Relaxed surfaces of In25Se24 (P-31m)

Miller indices refer to the conventional cell with roughly a = 14.0 Å, c = 9.1 Å. A slab's termination, or an adsorbate's site, needn't be the most stable one. Unless it was free, the lattice is the bulk crystal's, which may come from another functional.

A (0001) slab (100 In and 96 Se atoms), relaxed in r2SCAN+rVV10:
196
Lattice="14.0067 0 0 0 24.2602 0 0 0 32.3295" pbc="T T F"
In 0.003 0 6.88
Se 8.188 10.034 8.943
Se 4.56 12.13 8.941
Se 8.188 14.226 8.943
Se 11.674 0 9.02
Se 1.158 2.014 9.028
Se 1.158 22.246 9.028
Se 4.682 0 9.116
Se 8.125 2.017 9.103
Se 4.676 4.084 9.092
Se 11.658 4.054 9.112
Se 8.183 6.022 9.083
Se 1.178 6.097 9.092
Se 11.677 8.038 9.074
Se 4.647 8.086 9.103
Se 1.089 10.11 9.069
Se 11.644 12.13 9.092
Se 1.089 14.15 9.069
Se 4.647 16.174 9.103
Se 11.677 16.222 9.074
Se 1.178 18.163 9.092
Se 8.183 18.239 9.083
Se 4.676 20.177 9.092
Se 11.658 20.206 9.112
Se 8.125 22.244 9.103
In 6.978 12.13 9.982
In 13.997 0 10.299
In 10.464 2.037 10.331
In 3.531 2.051 10.327
In 14.004 4.087 10.329
In 7.014 8.066 10.288
In 3.438 10.127 10.281
In 10.486 10.069 10.279
In 3.438 14.133 10.281
In 10.486 14.191 10.279
In 7.014 16.194 10.288
In 14.004 20.173 10.329
In 3.531 22.209 10.327
In 10.464 22.223 10.331
In 7.007 0 10.411
In 6.994 4.048 10.391
In 3.492 6.075 10.391
In 10.488 6.073 10.393
In 13.985 8.091 10.378
In 13.971 12.13 10.37
In 13.985 16.169 10.378
In 3.492 18.185 10.391
In 10.488 18.187 10.393
In 6.994 20.212 10.391
In 6.977 12.13 12.73
In 13.996 0 13.009
In 10.413 2.022 13.131
In 3.539 2.105 13.125
In 0.036 4.122 13.128
In 7.046 8.012 13.076
In 10.521 10.014 13.067
In 3.373 10.127 13.069
In 3.373 14.133 13.069
In 10.521 14.246 13.067
In 7.046 16.248 13.076
In 0.036 20.139 13.128
In 3.539 22.155 13.125
In 10.413 22.238 13.131
In 6.985 0 13.214
In 6.995 4.05 13.196
In 3.496 6.089 13.191
In 10.498 6.06 13.199
In 13.984 8.092 13.183
In 13.958 12.13 13.173
In 13.984 16.168 13.183
In 3.496 18.171 13.191
In 10.498 18.2 13.199
In 6.995 20.21 13.196
Se 5.822 10.136 14.124
Se 9.288 12.13 14.115
Se 5.822 14.124 14.124
Se 2.348 0 14.246
Se 12.828 2.036 14.262
Se 12.828 22.224 14.262
Se 5.836 6.091 14.439
Se 2.321 8.117 14.433
Se 9.315 8.096 14.44
Se 12.789 10.108 14.429
Se 2.3 12.13 14.43
Se 12.789 14.152 14.429
Se 2.321 16.143 14.433
Se 9.315 16.164 14.44
Se 5.836 18.169 14.439
Se 9.337 0 14.458
Se 5.826 2.032 14.463
Se 9.327 4.043 14.46
Se 2.329 4.053 14.451
Se 12.833 6.07 14.458
Se 12.833 18.19 14.458
Se 2.329 20.208 14.451
Se 9.327 20.217 14.46
Se 5.826 22.229 14.463
In 6.99 12.13 16.061
In 0.013 0 16.269
Se 4.703 0 17.899
Se 8.221 2.022 17.901
Se 4.682 4.013 17.896
Se 11.695 4.034 17.89
Se 1.168 6.039 17.891
Se 8.177 6.06 17.871
Se 4.674 8.078 17.879
Se 11.683 8.087 17.869
Se 1.177 10.099 17.866
Se 11.673 12.13 17.871
Se 1.177 14.162 17.866
Se 4.674 16.183 17.879
Se 11.683 16.173 17.869
Se 1.168 18.221 17.891
Se 8.177 18.2 17.871
Se 4.682 20.247 17.896
Se 11.695 20.227 17.89
Se 8.221 22.238 17.901
Se 8.182 10.094 18.067
Se 4.655 12.13 18.084
Se 8.182 14.167 18.067
Se 11.722 0 18.215
Se 1.181 1.994 18.206
Se 1.181 22.266 18.206
In 7.026 4.038 19.147
In 3.508 6.041 19.138
In 10.512 6.07 19.131
In 0.009 8.08 19.134
In 0.018 12.13 19.115
In 0.009 16.181 19.134
In 3.508 18.219 19.138
In 10.512 18.19 19.131
In 7.026 20.223 19.147
In 7.052 0 19.157
In 6.968 8.009 19.201
In 3.465 10.025 19.204
In 10.597 10.108 19.199
In 3.465 14.236 19.204
In 10.597 14.152 19.199
In 6.968 16.252 19.201
In 3.63 2.003 19.26
In 10.489 2.116 19.263
In 13.963 4.118 19.253
In 7.014 12.13 19.321
In 13.963 20.142 19.253
In 10.489 22.144 19.263
In 3.63 22.258 19.26
In 0.026 0 19.6
In 3.512 6.055 21.939
In 10.522 6.057 21.936
In 0.009 8.082 21.939
In 14.003 12.13 21.918
In 0.009 16.178 21.939
In 3.512 18.205 21.939
In 10.522 18.203 21.936
In 7.039 0 21.96
In 3.565 2.003 22.049
In 7.025 4.039 21.952
In 13.996 4.064 22.042
In 7.006 8.043 22.001
In 3.472 10.079 22.003
In 10.546 10.093 21.999
In 7.013 12.13 22.031
In 3.472 14.181 22.003
In 10.546 14.167 21.999
In 7.006 16.217 22.001
In 7.025 20.221 21.952
In 13.996 20.197 22.042
In 3.565 22.257 22.049
In 10.524 2.061 22.051
In 10.524 22.199 22.051
In 0.025 0 22.348
Se 9.366 0 23.237
Se 2.356 4.044 23.226
Se 5.825 6.033 23.238
Se 12.827 6.108 23.246
Se 2.327 8.047 23.237
Se 9.352 8.076 23.217
Se 12.885 10.113 23.227
Se 2.321 12.13 23.213
Se 12.885 14.147 23.227
Se 2.327 16.214 23.237
Se 9.352 16.184 23.217
Se 5.825 18.227 23.238
Se 12.827 18.152 23.246
Se 2.356 20.217 23.226
Se 5.914 2.02 23.26
Se 9.333 4.092 23.256
Se 5.845 10.116 23.302
Se 9.336 12.13 23.309
Se 5.845 14.144 23.302
Se 9.333 20.168 23.256
Se 5.914 22.24 23.26
Se 2.443 0 23.389
Se 12.822 2.096 23.386
Se 12.822 22.164 23.386
In 7 12.13 25.449

A (11-21) slab (50 In and 48 Se atoms), relaxed in r2SCAN+rVV10 with the first 36 atoms held:
98
Lattice="16.6461 0 0 -1.0325 16.614 0 0 0 25.0542" pbc="T T F"
In 13.896 0.131 10.564
In 11.02 2.876 10.628
In 2.187 11.177 10.628
In -0.731 13.877 10.564
In 8.147 5.678 10.699
In 5.161 8.483 10.699
In 1.758 1.871 11.702
In 15.425 4.749 11.691
In 12.549 7.448 11.66
In 9.599 10.214 11.657
In 6.656 12.986 11.66
In 3.783 15.69 11.691
Se 14.265 15.179 12.209
Se 12.295 1.277 12.336
Se 6.405 6.816 12.339
Se 0.512 12.351 12.336
Se 9.365 4.024 12.358
Se 3.435 9.597 12.358
Se 6.416 0.92 12.718
Se 0.52 6.46 12.718
Se 14.243 9.215 12.696
Se 11.273 11.996 12.716
Se 8.314 14.787 12.696
Se 3.413 3.632 12.846
In 0.307 0.326 13.352
In 13.896 3.122 13.363
In 11.023 5.825 13.394
In 8.08 8.598 13.397
In 5.13 11.363 13.394
In 2.254 14.062 13.363
In 15.492 7.634 14.426
In 12.517 10.328 14.355
In 9.532 13.134 14.355
In 6.659 15.935 14.426
In 4.816 2.067 14.491
In 1.764 4.934 14.491
In 13.906 14.798 6.664
In 8.771 3.923 6.924
In 3.371 8.997 6.924
In 5.88 6.257 6.991
Se 0.305 0.324 7.308
Se 13.742 2.828 7.312
Se 10.996 5.818 7.301
Se 7.92 8.427 7.349
Se 5.125 11.336 7.301
Se 1.97 13.891 7.312
In 11.99 1.044 7.945
In 0.298 12.032 7.945
Se 9.657 1.632 8.697
Se 1.03 9.739 8.697
Se 14.582 12.605 8.684
Se 11.677 15.336 8.684
In 15.566 1.703 9.011
In 12.475 4.584 9.019
In 9.593 7.276 8.98
In 6.667 10.026 8.98
In 3.801 12.736 9.019
In 0.735 15.642 9.011
Se 6.746 4.122 9.111
Se 3.696 6.989 9.111
Se 14.258 6.315 9.929
Se 5.418 14.623 9.929
Se 3.506 0.761 10.043
Se 0.542 3.547 10.043
Se 11.298 9.064 9.977
Se 8.346 11.839 9.977
In 4.25 4.523 10.069
Se 15.205 1.436 15.011
In 13.428 14.289 14.985
Se 0.491 15.265 15.011
Se 12.261 4.189 15.125
Se 9.333 6.973 15.077
Se 6.38 9.747 15.077
Se 3.42 12.497 15.125
Se 13.983 11.823 15.944
Se 10.933 14.689 15.944
In 3.145 0.494 16.043
In 0.298 3.17 16.043
In 13.877 6.076 16.035
In 5.203 14.228 16.035
In 11.011 8.786 16.074
In 8.086 11.535 16.074
Se 9.054 0.566 16.357
Se 6.002 3.476 16.37
Se 3.097 6.206 16.37
Se 0.003 9.072 16.357
In 6.721 1.153 17.109
In 0.734 6.779 17.109
Se 1.761 1.873 17.746
Se 15.708 4.92 17.743
Se 9.759 10.384 17.706
Se 3.937 15.983 17.743
Se 12.554 7.475 17.754
Se 6.682 12.993 17.754
In 14.307 9.814 18.13
In 11.799 12.555 18.063
In 8.908 14.888 18.13
In 3.772 4.014 18.39

A (2-1-11) slab (50 In and 48 Se atoms), relaxed in r2SCAN+rVV10 with the first 49 atoms held:
98
Lattice="16.6461 0 0 -1.0325 16.614 0 0 0 24.4201" pbc="T T F"
In 11.853 0.948 9.969
In 8.958 3.628 9.98
In 6.01 6.396 9.985
In 3.065 9.166 9.98
In 0.211 11.889 9.969
In 13.855 14.743 10.022
Se 9.216 0.986 10.117
Se 6.305 3.759 10.083
Se 3.36 6.526 10.083
Se 0.412 9.26 10.117
Se 14.209 12.101 10.224
Se 11.196 14.932 10.224
Se 15.986 2.316 11.47
Se 1.32 16.099 11.47
Se 13.136 5.157 11.577
Se 10.188 7.891 11.611
Se 7.243 10.658 11.611
Se 4.332 13.431 11.577
In 13.338 2.528 11.724
In 10.483 5.251 11.714
In 7.538 8.021 11.709
In 4.591 10.789 11.714
In 1.696 13.469 11.724
In 15.307 16.288 11.672
In 8.963 0.675 12.742
In 6.104 3.437 12.696
In 3.052 6.305 12.696
In 0.118 8.988 12.742
In 13.805 11.699 12.831
In 10.82 14.504 12.831
Se 6.305 0.802 12.878
Se 3.456 3.677 12.924
Se 0.41 6.343 12.878
Se 14.114 9.077 12.878
Se 11.163 11.878 12.88
Se 8.184 14.649 12.878
In 1.398 1.487 13.61
Se 13.136 2.172 14.341
Se 10.225 4.939 14.341
Se 7.246 7.71 14.339
Se 4.295 10.512 14.341
Se 1.353 13.246 14.341
Se 14.953 15.911 14.295
In 7.589 5.084 14.389
In 4.603 7.889 14.389
In 10.478 2.3 14.478
In 1.645 10.601 14.478
In 15.357 13.283 14.524
In 12.305 16.151 14.524
Se 9.418 3.988 7.339
Se 6.421 6.832 7.336
Se 3.396 9.647 7.339
Se 12.433 1.386 7.401
Se 0.613 12.495 7.401
Se 14.35 15.27 7.468
In 15.089 1.322 7.738
In 0.383 15.142 7.738
In 12.058 4.011 7.801
In 9.025 6.567 7.806
In 5.995 9.415 7.806
In 3.255 12.284 7.801
In 11.874 12.635 7.909
Se 9.965 10.603 8.178
Se 5.625 0.013 8.638
Se -0.336 5.615 8.638
Se 13.276 8.302 8.625
Se 7.462 13.766 8.625
Se 2.666 2.837 8.753
In 3.153 0.37 9.034
In 0.174 3.17 9.034
In 13.836 5.86 9.099
In 10.805 8.336 9.1
In 7.65 11.301 9.1
In 4.991 14.172 9.099
In 5.605 0.153 15.393
In -0.195 5.604 15.393
In 13.395 8.282 15.362
In 10.41 11.077 15.362
In 7.435 13.883 15.362
Se 3.14 0.699 15.727
Se 0.503 3.177 15.727
Se 13.936 5.834 15.699
Se 10.896 8.611 15.658
Se 7.919 11.409 15.658
Se 4.958 14.271 15.699
In 3.243 3.45 15.872
In 7.301 2.088 16.6
In 1.631 7.417 16.6
In 15.127 10.144 16.637
In 12.17 12.95 16.615
In 9.186 15.727 16.637
Se 9.974 1.713 17.017
Se 7.294 4.635 16.964
Se 4.174 7.567 16.964
Se 1.091 10.061 17.017
Se 14.8 12.782 17.079
Se 11.839 15.564 17.079
In 4.619 4.915 18.132

A (0001) slab (50 In and 48 Se atoms), relaxed in r2SCAN+rVV10 with the first 37 atoms held:
98
Lattice="14.0067 0 0 -7.0033 12.1301 0 0 0 30.5386" pbc="T T F"
In 0 0 13.011
In 6.998 0 13.077
In 10.406 2.048 13.062
In 3.574 2.094 13.062
In 7.003 4.043 13.079
In 0.026 4.142 13.062
In -3.499 6.061 13.077
In 3.504 6.069 13.077
In 7.03 7.988 13.062
In 0 8.087 13.079
In -3.429 10.036 13.062
In 3.403 10.082 13.062
Se 2.387 0 14.215
Se -1.194 2.067 14.215
Se 5.81 10.063 14.215
Se 9.336 0 14.356
Se 5.865 2.021 14.374
Se 2.335 4.045 14.356
Se 9.325 4.069 14.374
Se 5.821 6.041 14.374
Se -1.182 6.089 14.374
Se -4.668 8.085 14.356
Se 2.321 8.062 14.374
Se -1.139 10.11 14.374
In 0 0 16.165
Se 4.671 0 17.973
Se 8.142 2.021 17.956
Se -2.335 4.045 17.973
Se 4.682 4.069 17.956
Se 8.186 6.041 17.956
Se 1.182 6.089 17.956
Se -2.321 8.062 17.956
Se 4.668 8.085 17.973
Se 1.139 10.11 17.956
Se 11.62 0 18.115
Se 1.194 2.067 18.115
Se -5.81 10.063 18.115
In 0 0 6.857
Se 4.682 0 9.011
Se 11.69 0 8.992
Se 1.158 2.006 8.992
Se 8.15 2.022 8.991
Se -2.341 4.055 9.011
Se 4.68 4.061 8.991
Se 8.181 6.047 8.991
Se 1.177 6.083 8.991
Se -2.324 8.069 8.991
Se 4.662 8.076 9.011
Se -5.845 10.124 8.992
Se 1.146 10.108 8.991
In 0 0 10.292
In 7.017 0 10.278
In 3.547 2.037 10.26
In 10.469 2.053 10.26
In 7.003 4.043 10.275
In -0.009 4.091 10.26
In -3.509 6.077 10.278
In 3.495 6.053 10.278
In 6.994 8.04 10.26
In 0 8.087 10.275
In -3.456 10.093 10.26
In 3.465 10.077 10.26
In 7.006 0 19.235
In 7.003 4.043 19.232
In -3.503 6.067 19.235
In 3.5 6.063 19.235
In 0 8.087 19.232
In 3.592 2.042 19.272
In 10.442 2.09 19.272
In -0.027 4.132 19.272
In 6.976 7.998 19.272
In 3.438 10.04 19.272
In -3.411 10.088 19.272
In 0 0 19.436
In 7.008 0 22.029
In 7.003 4.043 22.029
In -3.504 6.069 22.029
In 3.499 6.061 22.029
In 0 8.087 22.029
In 3.531 2.023 22.06
In 10.49 2.046 22.06
In -0.013 4.069 22.06
In 6.99 8.061 22.06
In -3.473 10.107 22.06
In 3.486 10.084 22.06
In 0 0 22.206
Se 2.381 0 23.337
Se 9.342 0 23.286
Se 5.864 2.02 23.305
Se -1.191 2.062 23.337
Se 2.332 4.04 23.286
Se 9.325 4.069 23.305
Se 5.82 6.042 23.305
Se -1.183 6.089 23.305
Se -4.671 8.091 23.286
Se 2.322 8.061 23.305
Se -1.139 10.11 23.305
Se 5.813 10.068 23.337

A (11-20) slab (50 In and 48 Se atoms), relaxed in r2SCAN+rVV10 with the first 37 atoms held:
98
Lattice="8.9948 0 0 0 24.2602 0 0 0 27.219" pbc="T T F"
In 7.6 4.142 11.826
In 1.41 12.13 11.847
In 7.6 20.118 11.826
In 1.343 0 11.852
In 4.497 0 11.852
In 7.651 0 11.852
In 1.394 4.142 11.878
In 1.412 8.087 11.852
In 7.583 8.087 11.852
In 7.585 12.13 11.857
In 1.412 16.173 11.852
In 7.583 16.173 11.852
In 1.394 20.118 11.878
Se 6.447 2.067 13.046
Se 6.288 6.089 13.035
Se 6.288 10.11 12.991
Se 6.288 14.151 12.991
Se 6.288 18.171 13.035
Se 6.447 22.193 13.046
Se 2.547 0 14.239
Se 2.689 4.045 14.188
Se 2.707 8.062 14.173
Se 2.689 12.13 14.185
Se 2.707 16.199 14.173
Se 2.689 20.215 14.188
In 7.6 10.036 15.281
In 1.394 10.082 15.255
In 1.394 14.178 15.255
In 7.6 14.224 15.281
In 1.394 2.094 15.426
In 1.41 6.069 15.356
In 7.585 6.061 15.351
In 1.41 18.191 15.356
In 7.585 18.2 15.351
In 1.394 22.166 15.426
In 7.6 2.048 15.452
In 7.6 22.212 15.452
Se 2.759 4.08 6.948
Se 2.619 8.099 6.934
Se 2.619 16.161 6.934
Se 2.759 20.181 6.948
Se 2.784 0 6.961
Se 2.636 12.13 6.954
In 1.779 2.043 8.056
In 1.779 22.217 8.056
In 1.821 6.072 8.21
In 1.787 10.114 8.221
In 1.787 14.146 8.221
In 1.821 18.188 8.21
In 7.986 2.103 8.607
In 7.986 22.157 8.607
In 8.003 6.094 8.754
In 7.971 10.129 8.768
In 7.971 14.132 8.768
In 8.003 18.166 8.754
Se 6.513 0 9.416
Se 6.389 4.049 9.442
Se 6.38 8.077 9.438
Se 6.38 16.183 9.438
Se 6.389 20.211 9.442
Se 6.349 12.13 9.455
Se 2.539 2.05 10.688
Se 2.739 6.081 10.732
Se 2.696 10.105 10.743
Se 2.696 14.155 10.743
Se 2.739 18.18 10.732
Se 2.539 22.21 10.688
Se 6.279 0 16.442
Se 6.272 8.071 16.425
Se 6.404 12.13 16.394
Se 6.272 16.189 16.425
Se 6.262 4.06 16.463
Se 6.262 20.2 16.463
Se 2.827 9.965 17.489
Se 2.827 14.295 17.489
Se 2.647 6.003 17.724
Se 2.647 18.257 17.724
Se 2.624 2.02 17.792
Se 2.624 22.24 17.792
In 1.136 8.179 18.284
In 1.136 16.081 18.284
In 0.998 0 18.434
In 1.005 4.07 18.453
In 1.005 20.191 18.453
In 8.35 12.13 18.614
In 7.352 8.098 18.883
In 7.352 16.162 18.883
In 7.181 0 19.001
In 7.19 4.085 19.002
In 7.19 20.176 19.002
In 5.068 12.13 19.088
In 2.157 12.13 19.281
Se 6.913 10.325 20.085
Se 6.913 13.935 20.085
Se 6.309 2.041 20.218
Se 6.38 6.163 20.203
Se 6.38 18.097 20.203
Se 6.309 22.219 20.218

A (3-1-21) slab (75 In and 72 Se atoms), relaxed in r2SCAN+rVV10 with the first 57 atoms held:
147
Lattice="16.6461 0 0 3.8278 22.4757 0 0 0 27.1961" pbc="T T F"
In 14.856 8.557 11.255
In 16.764 19.796 11.261
Se 14.114 19.946 11.323
Se 12.198 8.714 11.356
Se 14.169 1.851 11.789
Se 16.118 13.083 11.757
In 13.482 13.235 11.767
In 11.516 2.004 11.857
In 7.291 9.557 11.896
In 3.065 17.111 11.936
In 1.099 5.88 12.026
Se 15.109 6.032 12.036
Se 17.058 17.264 12.004
Se 2.383 10.401 12.437
In 16.371 10.558 12.538
Se 4.295 21.645 12.469
In 18.291 21.795 12.532
In 5.96 14.511 12.585
In 4.085 3.16 12.716
Se 1.442 3.346 12.719
Se 3.324 14.584 12.719
Se 5.233 7.603 13.099
Se 7.243 18.986 13.108
In 4.591 19.111 13.218
In 7.043 0.51 13.296
In 2.584 7.892 13.262
In 8.995 11.792 13.329
Se 4.393 0.63 13.406
Se 6.336 12.025 13.478
Se 10.093 16.206 13.703
Se 8.278 5.031 13.799
In 7.445 16.474 13.898
In 13.805 20.375 13.911
In 5.636 5.112 13.967
In 11.997 9.012 13.98
Se 11.163 20.456 14.078
Se 9.348 9.28 14.174
Se 13.106 13.462 14.399
Se 11.221 2.381 14.471
In 10.447 13.695 14.549
In 8.571 2.5 14.582
In 16.857 17.595 14.616
In 14.851 6.375 14.659
Se 12.198 6.5 14.769
Se 14.209 17.883 14.778
Se 16.118 10.902 15.159
Se 17.999 22.14 15.158
In 15.357 22.326 15.162
In 1.15 3.692 15.345
In 13.482 10.975 15.292
In 3.07 14.928 15.339
Se 15.146 3.842 15.408
Se 17.058 15.085 15.44
Se 4.332 19.455 15.841
Se 2.383 8.223 15.874
In 16.376 8.375 15.941
In 18.342 19.607 15.852
Se 9.341 13.766 7.237
Se 7.318 2.571 7.308
In 9.756 2.339 7.735
In 11.766 13.552 7.738
In 3.752 1.31 7.911
Se 12.416 10.984 7.937
Se 14.294 22.257 7.966
Se 14.24 4.191 8.187
Se 16.25 15.455 8.24
In 4.07 5.234 8.277
In 15.038 11.04 8.406
In 16.903 22.265 8.421
Se 15.344 8.44 8.633
Se 17.188 19.623 8.593
In 11.825 3.909 8.766
In 13.837 15.127 8.759
Se 0.683 1.462 8.851
Se 2.673 12.726 8.888
In 18.008 8.215 9.144
In 19.797 19.529 9.088
In 14.837 1.905 9.206
In 16.844 13.105 9.167
Se 3.506 16.918 9.282
Se 1.4 5.66 9.403
Se 7.33 21.154 9.375
Se 5.527 9.758 9.67
In 6.155 16.839 9.713
In 3.056 10.387 9.848
In 9.006 14.095 9.808
In 7.101 2.827 9.934
Se 6.339 14.21 9.948
In 4.874 21.625 9.885
Se 4.485 3.012 10.114
In 5.428 7.077 10.217
Se 10.42 18.516 10.23
Se 8.147 7.269 10.314
In 7.941 18.923 10.53
In 11.941 11.223 10.591
In 13.79 22.473 10.638
Se 7.362 0.238 10.667
Se 9.321 11.538 10.694
In 10.482 16.102 11.064
Se 11.251 4.597 11.191
In 8.541 4.879 11.179
Se 13.175 15.815 11.189
Se 1.427 1.109 15.975
Se 3.3 12.367 16.027
In 4.14 0.818 16.063
In 5.985 12.111 16.154
In 12.249 16.236 16.233
In 2.725 5.686 16.544
Se 7.261 16.701 16.515
Se 5.325 5.465 16.579
In 4.638 16.932 16.558
In 10.631 20.577 16.716
In 8.517 9.129 16.787
Se 6.044 9.667 16.87
Se 8.118 20.9 16.947
Se 8.217 2.786 17.207
Se 10.139 13.877 17.189
In 5.565 2.881 17.311
In 7.475 14.146 17.341
In 8.607 0.166 17.442
In 11.446 6.421 17.35
In 10.294 11.233 17.54
Se 8.957 6.794 17.64
Se 11.18 0.228 17.741
In 14.189 18.603 17.707
Se 11.456 18.392 17.799
Se 12.955 11.172 17.896
In 14.378 3.748 17.982
In 16.447 15.241 18.046
In 13.209 8.524 18.127
Se 11.908 4.113 18.298
In 0.719 1.722 18.401
Se 14.034 15.927 18.404
In 2.644 13.065 18.464
Se 18.173 19.89 18.471
Se 15.842 8.463 18.57
In 18.228 17.336 18.725
In 16.185 5.819 18.762
Se 14.942 1.392 18.881
Se 16.862 12.845 18.957
Se 2.147 5.86 19.193
Se 4.21 17.131 19.206
In 2.786 3.278 19.443
In 4.76 14.57 19.482
In 15.54 20.532 19.553
Se 5.204 3.068 19.911
Se 7.191 14.31 19.93

A (21-30) slab (75 In and 72 Se atoms), relaxed in r2SCAN+rVV10 with the first 65 atoms held:
147
Lattice="8.9948 0 0 0 37.0581 0 0 0 28.8772" pbc="T T F"
Se 6.447 26.019 11.723
In 1.41 1.323 11.769
In 7.585 1.324 11.779
Se 6.288 7.479 11.794
Se 2.547 13.686 11.826
In 7.585 19.848 11.773
In 1.41 19.857 11.776
Se 2.707 32.226 11.755
Se 6.288 3.523 12.511
Se 2.689 9.704 12.54
Se 6.306 22.057 12.538
Se 2.547 28.275 12.504
In 1.412 34.411 12.538
In 7.583 34.411 12.538
In 7.6 15.927 12.63
In 1.394 15.967 12.596
Se 2.707 5.757 13.285
Se 6.288 18.115 13.311
Se 2.547 24.215 13.285
In 1.394 30.543 13.31
In 7.6 30.533 13.258
Se 6.288 36.613 13.274
In 1.394 11.854 13.387
In 7.6 11.904 13.405
Se 2.689 1.764 14.065
In 1.41 7.937 14.07
In 7.585 7.945 14.063
Se 6.306 14.118 14.069
Se 2.707 20.267 14.056
In 1.343 26.47 14.067
In 4.497 26.47 14.067
In 7.651 26.47 14.067
Se 6.288 32.673 14.077
In 1.394 3.978 14.729
In 7.6 4.028 14.746
Se 6.288 10.125 14.848
In 7.6 22.398 14.824
Se 6.447 28.726 14.848
Se 2.707 34.825 14.823
Se 2.707 16.327 14.859
In 1.394 22.407 14.875
In 1.394 37.013 15.503
In 7.6 36.974 15.537
Se 6.306 6.178 15.594
Se 2.707 12.359 15.623
In 1.412 18.529 15.595
In 7.583 18.529 15.595
Se 6.447 24.666 15.629
Se 2.689 30.884 15.596
Se 6.447 2.196 16.307
Se 2.707 8.403 16.34
In 1.41 14.558 16.354
In 7.585 14.56 16.364
Se 6.288 20.714 16.379
Se 2.547 26.921 16.411
In 1.41 33.092 16.361
In 7.585 33.083 16.357
Se 2.547 4.451 17.089
In 1.412 10.588 17.123
In 7.583 10.588 17.123
Se 6.288 16.758 17.095
Se 2.689 22.939 17.124
Se 6.306 35.292 17.122
In 1.394 29.202 17.181
In 7.6 29.162 17.215
Se 2.57 0.461 6.993
Se 2.598 18.838 7.037
Se 2.633 33.483 7.667
Se 2.205 14.745 7.861
In 1.402 20.654 8.243
In 1.369 2.226 8.286
In 7.701 21.362 8.421
Se 2.711 29.506 8.428
In 7.664 2.902 8.476
Se 2.13 11.179 8.548
In 1.763 35.663 8.595
Se 6.305 4.952 8.702
In 1.662 17.085 8.704
Se 6.372 23.46 8.651
In 6.909 13.135 9.068
In 7.957 35.823 9.134
In 4.004 13.086 9.235
Se 2.558 7.011 9.293
In 7.881 17.175 9.305
In 1.796 31.713 9.284
Se 6.312 0.802 9.442
Se 6.329 19.367 9.448
Se 2.749 25.447 9.358
In 0.723 13.245 9.608
In 7.992 31.835 9.84
In 1.773 27.709 9.932
In 1.605 9.206 10.139
Se 6.389 33.924 10.169
Se 2.716 3.123 10.311
Se 2.755 21.602 10.279
Se 6.186 15.575 10.407
In 7.974 27.853 10.509
In 7.829 9.37 10.746
In 1.417 23.863 10.844
In 7.62 23.74 10.92
Se 6.403 29.972 10.935
In 7.594 5.319 10.974
In 1.417 5.44 10.959
Se 2.732 17.672 11.088
Se 2.701 36.173 11.052
Se 6.23 11.377 11.205
Se 2.785 0.289 17.733
Se 6.252 31.336 17.842
In 1.403 6.637 17.899
In 7.597 6.567 17.877
Se 6.298 12.791 17.851
Se 2.602 19.005 17.958
In 1.379 25.07 18.029
In 7.581 25.035 18.065
In 1.057 21.157 18.279
In 8.132 2.579 18.633
Se 6.233 8.799 18.601
Se 6.274 27.339 18.604
Se 2.633 15.032 18.715
Se 2.598 33.537 18.716
In 7.231 21.244 18.847
In 1.088 35.78 18.89
In 4.85 2.824 18.962
In 1.014 17.13 19.012
In 1.945 2.645 19.121
Se 6.774 4.737 19.545
Se 2.68 11.102 19.461
Se 2.698 29.679 19.481
In 7.318 35.805 19.544
In 7.208 17.247 19.563
Se 6.272 23.486 19.583
In 1.049 13.165 19.758
In 1.01 31.727 19.763
Se 2.661 6.946 20.194
Se 2.725 25.538 20.208
Se 6.634 1.097 20.312
In 7.243 13.315 20.3
In 7.206 31.882 20.301
In 1.318 9.014 20.408
In 1.345 27.598 20.435
Se 6.423 19.48 20.471
In 7.614 9.692 20.609
In 7.638 28.272 20.645
Se 6.361 15.497 21.203
Se 6.376 34.093 21.183
Se 6.442 11.461 21.914
Se 6.373 30.016 21.891
